Relaxed crystal structures

Sc2SiSe (R-3m), relaxed in r2SCAN:
{"group": "R-3m", "cell": {"a": 3.848, "c": 19.329}, "sites": [["Sc", "6c", 0, 0, 0.2547], ["Si", "3a", 0, 0, 0], ["Se", "3b", 0, 0, 0.5]]}

Sc2SnTe (Cmcm), relaxed in r2SCAN:
{"group": "Cmcm", "cell": {"a": 4.15, "b": 22.764, "c": 4.163}, "sites": [["Sc", "4c", 0, 0.0619, 0.25], ["Sc", "4c", 0, 0.326, 0.25], ["Sn", "4c", 0, 0.4516, 0.25], ["Te", "4c", 0, 0.1909, 0.25]]}
